Relaxed point defects in BaHgGeSe4 (Ama2)

Each is one defect in a periodic cell, named by the atoms that it adds and removes. Nearby atoms may have rearranged, and its site needn't be the most stable one. Unless it was free, the lattice is the bulk crystal's, which may come from another functional.

Hg in place of one Ge atom (Ba8Ge7Hg9Se32, charge -1, atomic moments summing to 0.7 μB), relaxed in r2SCAN+rVV10:
56
Lattice="0 -11.0501 -6.7329 0 11.0501 -6.7329 11.2489 0 -6.7329" pbc="T T T"
Hg 8.39 -1.846 -17.275
Ge 8.422 2.404 -16.948
Se 10.356 2.507 -15.565
Se 6.596 2.539 -15.433
Se 8.459 -4.834 -15.178
Se 8.43 -1.076 -14.832
Hg 8.36 -7.396 -13.864
Hg 8.543 3.636 -13.886
Ge 8.442 -3.134 -13.599
Ge 8.431 7.937 -13.601
Ba 11.226 11.036 -13.453
Ba 5.608 -0.014 -13.44
Se 10.332 -3.002 -12.164
Se 0.925 2.976 -12.155
Se 4.702 2.984 -12.15
Se 6.524 8.101 -12.196
Se 6.568 -3.016 -12.144
Se 10.294 8.049 -12.133
Se 2.79 -0.75 -11.926
Se 8.377 -10.336 -11.815
Se 8.422 0.699 -11.8
Se 2.832 -4.485 -11.526
Se 8.489 4.448 -11.466
Se 8.42 -6.585 -11.439
Hg 8.46 -1.865 -10.539
Hg 2.84 1.809 -10.531
Ge 2.797 -2.413 -10.316
Ge 8.436 2.4 -10.212
Ba 5.667 5.576 -10.158
Ba 0.052 -5.576 -10.069
Ba 0.04 5.532 -10.114
Ba 5.612 -5.533 -10.031
Se 0.906 -2.55 -8.875
Se 4.688 -2.483 -8.874
Se 6.517 2.571 -8.823
Se 0.95 8.53 -8.797
Se 4.733 8.569 -8.836
Se 10.263 2.527 -8.697
Se 2.899 4.875 -8.698
Se 2.832 -6.18 -8.361
Se 8.469 -4.826 -8.437
Se 2.711 0.915 -8.197
Se 2.794 -9.982 -8.09
Se 8.403 -1.061 -8.109
Hg 2.886 7.21 -7.295
Hg 2.8 -3.464 -7.172
Ge 2.813 -7.933 -6.847
Ba 5.529 0.092 -6.78
Hg 2.388 3.278 -6.821
Ba 0.02 -0.007 -6.724
Se 4.79 3.082 -5.346
Se 2.826 -0.673 -5.062
Se 0.788 2.684 -4.93
Se 2.828 -4.411 -4.811
Hg 3.154 1.947 -3.74
Ge 2.826 -2.387 -3.509

Ge in place of one Se atom (Ba8Ge9Hg8Se31, charge -2), loosely relaxed in r2SCAN+rVV10:
56
Lattice="0 -11.0501 -6.7329 0 11.0501 -6.7329 11.2489 0 -6.7329" pbc="T T T"
Hg 8.445 -1.946 -17.264
Ge 8.468 2.374 -16.962
Ba 11.172 5.625 -16.624
Se 6.5 2.45 -15.638
Se 10.238 2.537 -15.406
Se 8.404 -4.858 -15.188
Se 8.425 -1.097 -14.862
Se 10.856 -8.131 -14.377
Hg 8.023 3.579 -13.811
Ge 8.427 -3.155 -13.617
Ge 8.41 7.903 -13.605
Ba 0.102 -0.11 -13.373
Ba 5.588 -0.008 -13.428
Se 4.883 3.041 -12.294
Se 10.319 -3.056 -12.178
Se 6.553 -3 -12.176
Se 10.309 7.947 -12.172
Se 6.527 8.075 -12.167
Se 8.401 0.699 -11.97
Se 8.473 -10.4 -11.801
Se 2.852 -0.633 -11.663
Se 2.778 -4.448 -11.532
Se 8.537 4.38 -11.467
Se 8.495 -6.62 -11.441
Hg 8.505 -1.647 -10.657
Hg 1.538 2.008 -10.637
Ba 5.672 -5.519 -10.241
Ge 2.816 -2.431 -10.225
Ba 5.654 5.387 -10.172
Ge 8.853 2.251 -10.126
Ba 0.028 -5.643 -9.992
Se 6.656 2.443 -8.855
Se 4.756 8.515 -8.857
Se 0.947 -2.621 -8.77
Se 4.716 -2.572 -8.801
Se 3.004 -6.289 -8.644
Se 8.32 -4.862 -8.42
Se 2.806 4.844 -8.424
Se 2.777 1.133 -8.321
Se 2.849 -9.977 -8.099
Se 8.493 -1.092 -8.12
Hg 2.901 -3.932 -7.254
Hg 2.942 7.42 -7.208
Hg 8.245 3.519 -7.141
Ge 2.776 3.048 -6.929
Ge 2.951 -7.871 -6.848
Ba 0.024 -0.054 -6.774
Ba 5.625 0.031 -6.848
Ge 0.85 -7.281 -5.751
Se 4.65 2.944 -5.465
Se 0.899 2.949 -5.449
Se 2.857 -0.708 -5.15
Se 2.777 -4.475 -4.733
Hg 2.772 1.833 -3.8
Ge 2.863 -2.393 -3.561
Se 0.993 -2.457 -2.09

Ge in place of one Se atom (Ba8Ge9Hg8Se31, charge -1, atomic moments summing to 0.6 μB), loosely relaxed in r2SCAN+rVV10:
56
Lattice="0 -11.0501 -6.7329 0 11.0501 -6.7329 11.2489 0 -6.7329" pbc="T T T"
Hg 8.466 -1.818 -17.259
Ge 8.467 2.362 -16.948
Ba 11.188 5.585 -16.659
Se 6.524 2.444 -15.588
Se 10.255 2.526 -15.405
Se 8.401 -4.809 -15.223
Se 8.431 -1.068 -14.811
Se 10.737 -8.21 -14.609
Hg 8.275 -7.305 -13.88
Hg 8.128 3.559 -13.802
Ge 8.43 -3.14 -13.606
Ge 8.411 7.895 -13.548
Ba 0.116 -0.134 -13.411
Ba 5.595 0.006 -13.389
Se 4.845 3.056 -12.306
Se 10.326 -3.066 -12.174
Se 6.56 -3.002 -12.156
Se 10.309 7.969 -12.121
Se 6.539 8.074 -12.104
Se 8.49 -10.367 -11.831
Se 8.495 0.637 -11.812
Se 2.845 -0.611 -11.666
Se 2.807 -4.426 -11.534
Se 8.488 -6.612 -11.402
Se 8.551 4.372 -11.41
Hg 1.529 2.021 -10.697
Hg 8.508 -1.871 -10.543
Ba 5.674 -5.524 -10.206
Ge 2.823 -2.41 -10.229
Ba 5.602 5.417 -10.174
Ge 8.593 2.302 -10.141
Ba 0.079 -5.594 -10.007
Se 4.739 8.52 -8.864
Se 0.963 -2.607 -8.764
Se 4.731 -2.564 -8.812
Se 6.622 2.477 -8.764
Se 2.999 -6.299 -8.667
Se 8.348 -4.886 -8.352
Se 2.802 1.156 -8.371
Se 2.806 4.858 -8.433
Se 2.873 -10.013 -8.139
Se 8.474 -1.114 -8.088
Hg 2.933 -3.926 -7.271
Hg 2.931 7.419 -7.214
Ge 2.789 3.052 -6.952
Ge 2.937 -7.91 -6.908
Ba 0.074 -0.048 -6.785
Ba 5.597 -0.022 -6.797
Ge 0.785 -7.336 -5.904
Se 4.67 2.944 -5.493
Se 0.922 2.961 -5.463
Se 2.844 -0.734 -5.149
Se 2.764 -4.498 -4.763
Hg 2.795 1.827 -3.833
Ge 2.842 -2.42 -3.564
Se 0.97 -2.494 -2.103

Ge in place of one Hg atom (Ba8Ge9Hg7Se32, charge +2), loosely relaxed in r2SCAN+rVV10:
56
Lattice="0 -11.0501 -6.7329 0 11.0501 -6.7329 11.2489 0 -6.7329" pbc="T T T"
Hg 8.462 -1.887 -17.308
Ge 8.445 2.38 -16.986
Se 6.543 2.502 -15.558
Se 10.328 2.515 -15.547
Se 8.503 -4.851 -15.196
Se 8.471 -1.108 -14.876
Hg 8.454 -7.386 -13.941
Hg 8.42 3.665 -13.94
Ge 8.459 -3.148 -13.616
Ge 8.408 7.903 -13.615
Ba 5.697 -0.046 -13.523
Ba 11.216 0.001 -13.455
Se 6.552 -3.035 -12.206
Se 10.331 -3.009 -12.168
Se 6.542 8.049 -12.159
Se 10.322 8.009 -12.214
Se 8.44 -10.374 -11.828
Se 8.428 0.676 -11.827
Se 1.041 2.787 -11.841
Se 4.581 2.789 -11.839
Se 2.802 -0.573 -11.713
Se 8.455 -6.625 -11.5
Se 2.807 -4.305 -11.485
Se 8.411 4.426 -11.5
Ge 2.81 1.634 -10.686
Hg 8.425 -1.888 -10.575
Ge 8.423 2.381 -10.254
Ba 5.608 -5.544 -10.136
Ge 2.805 -2.364 -10.106
Ba 11.174 -5.449 -10.024
Ba 5.689 5.601 -10.029
Se 6.544 2.518 -8.808
Se 10.33 2.498 -8.833
Se 4.691 8.583 -8.818
Se 0.913 -2.541 -8.731
Se 4.712 -2.53 -8.748
Se 8.36 -4.85 -8.462
Se 2.808 4.914 -8.504
Se 2.805 1.205 -8.369
Se 2.813 -6.228 -8.248
Se 2.808 -9.992 -8.111
Se 8.391 -1.108 -8.144
Hg 2.818 7.461 -7.207
Hg 2.829 -3.559 -7.086
Ge 2.807 3.252 -6.914
Ge 2.816 -8.016 -6.814
Ba 11.166 -0.049 -6.797
Ba 5.65 0.004 -6.721
Se 0.945 2.995 -5.495
Se 4.676 2.999 -5.505
Se 2.809 -0.624 -5.088
Se 2.806 -4.435 -4.709
Hg 2.815 1.917 -3.811
Ge 2.809 -2.355 -3.527
Ba 0.01 5.506 -3.4
Se 0.935 -2.474 -2.077

Ge in place of one Hg atom (Ba8Ge9Hg7Se32, charge +1, atomic moments summing to 0.7 μB), loosely relaxed in r2SCAN+rVV10:
56
Lattice="0 -11.0501 -6.7329 0 11.0501 -6.7329 11.2489 0 -6.7329" pbc="T T T"
Hg 8.465 -1.885 -17.295
Ge 8.447 2.378 -16.977
Se 6.554 2.503 -15.54
Se 10.335 2.509 -15.544
Se 8.468 -4.848 -15.195
Se 8.446 -1.102 -14.861
Hg 8.445 -7.397 -13.929
Hg 8.433 3.654 -13.929
Ge 8.444 -3.147 -13.612
Ge 8.423 7.905 -13.612
Ba 5.642 -0.042 -13.498
Ba 11.218 0.001 -13.43
Se 6.547 -3.03 -12.186
Se 10.32 -3.017 -12.166
Se 6.553 8.04 -12.16
Se 10.325 8.014 -12.194
Se 0.963 2.902 -12.066
Se 4.659 2.906 -12.069
Se 8.459 -10.373 -11.825
Se 8.407 0.676 -11.826
Se 2.806 -0.437 -11.636
Se 8.429 -6.626 -11.49
Se 2.807 -4.285 -11.474
Se 8.437 4.425 -11.49
Hg 8.419 -1.884 -10.562
Ge 2.811 1.914 -10.571
Ge 8.422 2.377 -10.245
Ba 5.604 -5.529 -10.109
Ba 11.2 -5.501 -10.077
Ge 2.806 -2.287 -10.148
Ba 5.665 5.549 -10.08
Se 0.918 -2.514 -8.751
Se 4.707 -2.506 -8.765
Se 6.538 2.513 -8.806
Se 10.319 2.497 -8.814
Se 0.93 8.515 -8.793
Se 4.695 8.52 -8.801
Se 8.396 -4.848 -8.462
Se 2.808 4.766 -8.535
Se 2.81 -6.214 -8.361
Se 2.807 1.051 -8.155
Se 2.807 -9.985 -8.136
Se 8.417 -1.1 -8.128
Hg 2.819 7.349 -7.225
Hg 2.825 -3.588 -7.129
Ge 2.811 -7.971 -6.868
Ge 2.809 3.115 -6.896
Ba 11.222 -0.044 -6.767
Ba 5.648 0.003 -6.697
Se 0.935 3.013 -5.456
Se 4.688 3.017 -5.462
Se 2.809 -0.669 -5.072
Se 2.807 -4.452 -4.736
Hg 2.814 1.912 -3.818
Ge 2.809 -2.394 -3.511
Ba 0.014 5.52 -3.373
